Relaxed surfaces of SYONHf (P3m1)

Miller indices refer to the conventional cell with roughly a = 3.7 Å, c = 6.5 Å. A slab's termination, or an adsorbate's site, needn't be the most stable one. Unless it was free, the lattice is the bulk crystal's, which may come from another functional.

A (01-11) slab (5 Hf, 5 N, 5 O, 5 S and 5 Y atoms), relaxed in r2SCAN with the first 7 atoms held:
25
Lattice="3.6625 0 0 -1.8312 7.2773 0 0 0 28.4205" pbc="T T F"
O 1.831 4.644 12.206
N 1.831 7.115 13.359
Hf 1.831 0.679 14.127
S 0 2.83 14.259
Y 1.831 5 14.384
O 0 6.026 15.061
N 1.831 1.22 16.214
N 1.831 4.357 7.809
S 0 0.112 8.448
Hf 0 5.128 8.46
Y 1.831 2.256 8.582
O 0 3.19 9.401
N 0 5.741 10.528
Hf 1.831 6.587 11.193
S 1.831 1.449 11.444
Y 0 3.62 11.494
Hf 0 2.063 16.855
S 1.831 4.265 17.087
Y 0 6.425 17.253
O 0 0.167 18.003
N 0 2.682 18.918
Hf 1.831 3.534 19.555
Y 0 0.755 20.136
S 0 5.552 20.169
O 1.831 1.844 20.743

A (11-20) slab (6 Hf, 6 N, 6 O, 6 S and 6 Y atoms), relaxed in r2SCAN:
30
Lattice="6.3436 0 0 0 6.5497 0 0 0 24.4562" pbc="T T F"
O 4.362 2.76 7.485
S 6.197 6.455 7.479
Y 2.209 2.192 7.598
N 2.271 4.32 7.88
Hf 4.279 4.737 7.952
S 3.096 0.193 9.364
Y 5.277 1.905 9.353
O 1.025 2.561 9.396
Hf 1.061 4.759 9.456
N 5.258 4.271 9.626
S 6.297 0.058 11.306
Y 2.082 1.945 11.287
O 4.208 2.549 11.321
N 2.095 4.297 11.284
Hf 4.204 4.675 11.398
O 1.036 2.549 13.135
Hf 1.033 4.675 13.059
S 3.125 0.058 13.15
Y 5.254 1.945 13.169
N 5.266 4.297 13.172
N 2.086 4.271 14.831
Hf 4.233 4.759 15.001
S 6.268 0.193 15.092
Y 2.105 1.905 15.103
O 4.197 2.561 15.06
Hf 1.107 4.737 16.504
N 5.443 4.32 16.576
Y 5.381 2.192 16.859
O 1.19 2.76 16.971
S 3.026 6.455 16.978

A (0001) slab (2 Hf, 2 N, 2 O, 2 S and 2 Y atoms), relaxed in r2SCAN with the first 4 atoms held:
10
Lattice="3.6625 0 0 -1.8312 3.1718 0 0 0 26.6781" pbc="T T F"
Y 0 2.115 11.85
O 1.831 1.057 12.478
N 0 2.115 14.2
Hf 1.831 1.057 14.622
N 0 2.115 7.6
Hf 1.831 1.057 8.097
S 0 0 9.941
S 0 0 16.496
Y 0 2.115 18.41
O 1.831 1.057 19.051

A (01-12) slab (6 Hf, 6 N, 6 O, 6 S and 6 Y atoms), relaxed in r2SCAN with the first 13 atoms held:
30
Lattice="3.6625 0 0 0 9.1181 0 0 0 28.8879" pbc="T T F"
O 1.831 5.545 11.885
S 1.831 2.259 12.124
N 1.831 8.253 12.207
Hf 0 0.174 12.672
Y 1.831 6.565 13.842
O 0 7.752 14.164
S 0 4.466 14.403
N 0 1.341 14.485
Hf 1.831 2.381 14.95
Y 0 8.771 16.12
O 1.831 0.841 16.442
S 1.831 6.672 16.681
N 1.831 3.548 16.763
N 1.831 3.904 7.867
Hf 0 4.628 8.398
Y 1.831 2.036 9.338
S 0 9.074 9.582
O 0 3.185 9.779
N 0 6.094 9.857
Hf 1.831 7.117 10.476
Y 0 4.318 11.713
Hf 0 4.508 17.282
Y 1.831 1.89 18.694
O 0 3.094 18.761
N 0 5.759 18.93
S 0 8.813 19.06
Hf 1.831 6.806 19.326
Y 0 4.4 20.808
O 1.831 5.834 20.997
S 1.831 2.514 21.317

A (11-20) slab (18 Hf, 18 N, 18 O, 18 S and 18 Y atoms), relaxed in r2SCAN:
90
Lattice="9.1181 0 0 -4.122 13.6702 0 0 0 28.1187" pbc="T T F"
S 4.872 13.577 7.591
O 0.896 12.475 7.663
Y -1.038 13.544 7.727
N 4.592 1.421 7.95
Hf 6.343 0.378 8.067
S 7.066 2.622 9.201
O 3.135 10.382 9.348
S -1.952 11.335 9.367
O 2.526 0.863 9.543
Y 0.646 2.082 9.484
Y 1.104 11.27 9.469
Hf 4.037 2.485 9.643
N 2.295 3.56 9.605
Hf 4.466 11.883 9.709
N 2.638 13.006 9.749
O 5.325 8.118 11.055
Y 3.354 9.078 11.117
S 0.292 9.168 11.146
S 4.731 4.577 11.209
Y 7.582 4.36 11.254
Hf 1.846 4.613 11.326
S 0.017 0.094 11.424
N 4.528 1.424 11.424
O 0.32 3.142 11.38
N 0.162 5.814 11.363
N 4.887 10.746 11.417
O 0.661 12.388 11.365
Y -1.272 13.459 11.423
Hf -2.434 9.564 11.47
Hf 6.282 0.274 11.561
Y 5.395 6.759 12.868
S 2.573 6.923 12.897
Hf -0.263 7.014 12.931
O 2.871 10.15 13.028
S 6.949 2.35 13.136
O 7.228 5.611 13.073
N -2.034 8.376 13.101
Hf 4.109 2.523 13.185
N 2.319 3.685 13.188
Y 0.932 11.208 13.197
Hf 4.384 11.673 13.249
O 2.586 0.982 13.277
Y 0.655 2.063 13.276
S -1.902 11.474 13.261
N 2.627 12.868 13.295
N 0.129 6.033 14.824
O 5.084 7.817 14.842
Y 3.153 8.898 14.843
Y 7.552 4.373 14.922
S 4.718 4.639 14.858
Hf 1.886 4.838 14.869
Hf -2.511 9.358 14.934
N 4.817 10.52 14.93
N 4.586 1.541 15.018
S 0.329 9.185 14.982
O 0.608 12.446 15.046
O 0.373 3.315 15.091
S 0.075 0.088 15.221
Hf 6.357 0.179 15.188
Y -1.226 13.594 15.25
Hf 4.186 2.729 16.649
Hf -0.338 7.109 16.558
N 2.389 3.911 16.702
Y 5.348 6.624 16.695
S 2.515 6.929 16.695
N -2.092 8.259 16.695
O 2.818 9.977 16.739
O 7.281 5.553 16.754
Hf 4.344 11.448 16.793
N 2.66 12.649 16.756
Y 0.962 11.195 16.864
S -1.889 11.412 16.91
Y 0.856 2.243 17.002
S 6.912 2.332 16.973
O 2.827 1.283 17.063
Hf 1.968 5.048 18.41
N 0.139 6.171 18.37
Hf -2.583 9.32 18.475
N 4.793 10.395 18.514
Y 7.724 4.435 18.65
O 5.024 7.698 18.575
Y 3.144 8.917 18.634
O 0.637 3.547 18.771
S 4.668 4.5 18.751
S 0.446 9.457 18.917
Hf -0.277 7.213 20.052
N -2.028 8.256 20.168
Y 5.582 6.709 20.392
O -1.602 5.64 20.456
S 2.374 6.742 20.527
